Relaxed crystal structures

Fe3Al2Si3 (P-1), relaxed in r2SCANh:
{"group": "P-1", "cell": {"a": 4.536, "b": 6.245, "c": 7.357, "alpha": 101.92, "beta": 106.81, "gamma": 100.52}, "sites": [["Fe", "2i", 0.0382, 0.2908, 0.4134], ["Fe", "2i", 0.1342, 0.3185, 0.057], ["Fe", "2i", 0.3646, 0.0277, 0.2327], ["Al", "2i", 0.0503, 0.6448, 0.2721], ["Al", "2i", 0.4134, 0.6747, 0.0512], ["Si", "2i", 0.1797, 0.9772, 0.888], ["Si", "2i", 0.2769, 0.0445, 0.5336], ["Si", "2i", 0.4594, 0.588, 0.6521]]}
